Relaxed structures: Pm-3m CsPbCl3(100) on Fm-3m NaCl(100)

1 cell of CsPbCl3(100) on 2 of NaCl(100), with [001] along [001]; the film is strained by −1.3% and −1.3% in the plane and +0.6% along its normal. The learned potential PET-MAD placed the film on the substrate, for up to three pairs of terminations. DFT then relaxed up to 6 Å on each side of the interface, with the rest of the substrate held and the rest of the film rigid, and the same atoms of each slab alone.

The interface (26 Cl, 4 Cs, 14 Na and 4 Pb atoms), relaxed in r2SCAN+rVV10:
48
Lattice="3.9255 3.9255 0 -3.9255 3.9255 0 0 0 53.76" pbc="T T F"
Cl -1.96 1.96 7.14
Cl -1.96 5.886 7.14
Na -3.922 3.925 7.246
Na 0.003 3.925 7.246
Na -1.952 1.968 9.954
Cl -3.923 3.925 9.985
Cl 0.002 3.925 9.985
Na -1.952 5.893 9.954
Na 0 0 12.752
Cl -1.963 1.963 12.752
Cl 1.963 1.963 12.752
Na 0 3.926 12.752
Cl 0 0 15.527
Na -1.963 1.963 15.527
Na 1.963 1.963 15.527
Cl 0 3.926 15.527
Na 0 0 18.303
Cl -1.963 1.963 18.303
Cl 1.963 1.963 18.303
Na 0 3.926 18.303
Na -1.96 5.884 21.04
Na -1.96 1.96 21.121
Cl 0.003 3.922 21.1
Cl 0.002 7.847 21.101
Cl -1.958 5.88 23.833
Na 0.006 3.918 23.908
Cl 1.968 5.882 23.882
Na 0.003 7.843 23.91
Pb -1.96 5.871 26.789
Cl 0.007 3.912 26.866
Cl 0 7.836 26.866
Cs 1.967 5.868 29.487
Cl -1.964 5.865 29.557
Cl -0.003 3.9 32.39
Pb -1.965 5.863 32.39
Cl -0.003 7.826 32.39
Cl -1.965 5.863 35.221
Cs 1.96 5.863 35.221
Cl -0.003 3.9 38.051
Pb -1.965 5.863 38.051
Cl -0.003 7.826 38.051
Cl -1.965 5.863 40.881
Cs 1.96 5.863 40.881
Cl -0.016 3.896 43.665
Cl -0.011 7.836 43.669
Pb -1.971 5.87 43.813
Cs 1.959 5.867 46.074
Cl 1.938 1.938 46.6

The strained slab of Pm-3m CsPbCl3(100) alone (12 Cl, 4 Cs and 4 Pb atoms), relaxed in r2SCAN+rVV10:
20
Lattice="3.9255 3.9255 0 -3.9255 3.9255 0 0 0 33.6" pbc="T T F"
Pb -1.974 5.853 6.939
Cl -0.01 3.888 7.347
Cl -0.011 7.816 7.348
Cl -1.972 5.851 9.622
Cs 1.956 5.851 9.694
Cl -0.01 3.895 12.484
Pb -1.973 5.857 12.484
Cl -0.01 7.82 12.484
Cl -1.973 5.857 15.314
Cs 1.953 5.857 15.314
Cl -0.01 3.895 18.144
Pb -1.973 5.857 18.144
Cl -0.01 7.82 18.144
Cl -1.973 5.857 20.975
Cs 1.953 5.857 20.975
Cl -0.023 3.89 23.758
Cl -0.018 7.83 23.763
Pb -1.978 5.865 23.907
Cs 1.952 5.861 26.168
Cl 1.93 1.932 26.694

The interface (26 Cl, 4 Cs, 14 Na and 4 Pb atoms), relaxed in r2SCAN+rVV10:
48
Lattice="3.9255 3.9255 0 -3.9255 3.9255 0 0 0 53.76" pbc="T T F"
Cl -1.96 1.96 7.188
Cl -1.96 5.886 7.188
Na -3.922 3.925 7.294
Na 0.003 3.925 7.294
Na -1.952 1.968 10.002
Cl -3.923 3.925 10.033
Cl 0.002 3.925 10.033
Na -1.952 5.893 10.002
Na 0 0 12.8
Cl -1.963 1.963 12.8
Cl 1.963 1.963 12.8
Na 0 3.926 12.8
Cl 0 0 15.576
Na -1.963 1.963 15.576
Na 1.963 1.963 15.576
Cl 0 3.926 15.576
Na 0 0 18.352
Cl -1.963 1.963 18.352
Cl 1.963 1.963 18.352
Na 0 3.926 18.352
Cl -0.009 3.94 21.066
Cl 0.001 0.003 21.187
Na -1.96 1.966 21.156
Na 1.952 1.978 21.157
Na -0.035 3.971 23.683
Cl -1.956 1.965 23.99
Cl 1.931 2.003 24
Na -3.919 3.928 24.082
Cl -3.837 3.84 26.841
Cs 0.299 3.634 27.283
Pb -3.722 3.728 29.621
Cl -1.756 1.763 29.749
Cl -1.719 5.651 29.727
Cl -3.739 3.745 32.499
Cs 0.186 3.745 32.499
Cl -1.776 1.782 35.329
Pb -3.739 3.745 35.329
Cl -1.776 5.707 35.329
Cl -3.739 3.745 38.159
Cs 0.186 3.745 38.159
Cl -1.776 1.782 40.989
Pb -3.739 3.745 40.989
Cl -1.776 5.707 40.989
Cs 0.188 3.736 43.783
Cl 0.186 7.664 43.867
Cl -1.784 5.7 46.134
Cl 2.145 5.7 46.138
Pb 0.179 7.664 46.569

The strained slab of Pm-3m CsPbCl3(100) alone (12 Cl, 4 Cs and 4 Pb atoms), relaxed in r2SCAN+rVV10:
20
Lattice="3.9255 3.9255 0 -3.9255 3.9255 0 0 0 33.6" pbc="T T F"
Cl -3.775 3.782 6.93
Cs 0.201 3.746 7.467
Pb -3.745 3.762 9.718
Cl -1.776 1.803 9.839
Cl -1.774 5.717 9.839
Cl -3.752 3.756 12.624
Cs 0.174 3.756 12.624
Cl -1.789 1.793 15.455
Pb -3.752 3.756 15.455
Cl -1.789 5.718 15.455
Cl -3.752 3.756 18.285
Cs 0.174 3.756 18.285
Cl -1.789 1.793 21.115
Pb -3.752 3.756 21.115
Cl -1.789 5.718 21.115
Cs 0.176 3.747 23.909
Cl 0.174 7.675 23.993
Cl -1.796 5.711 26.26
Cl 2.132 5.711 26.263
Pb 0.167 7.675 26.695
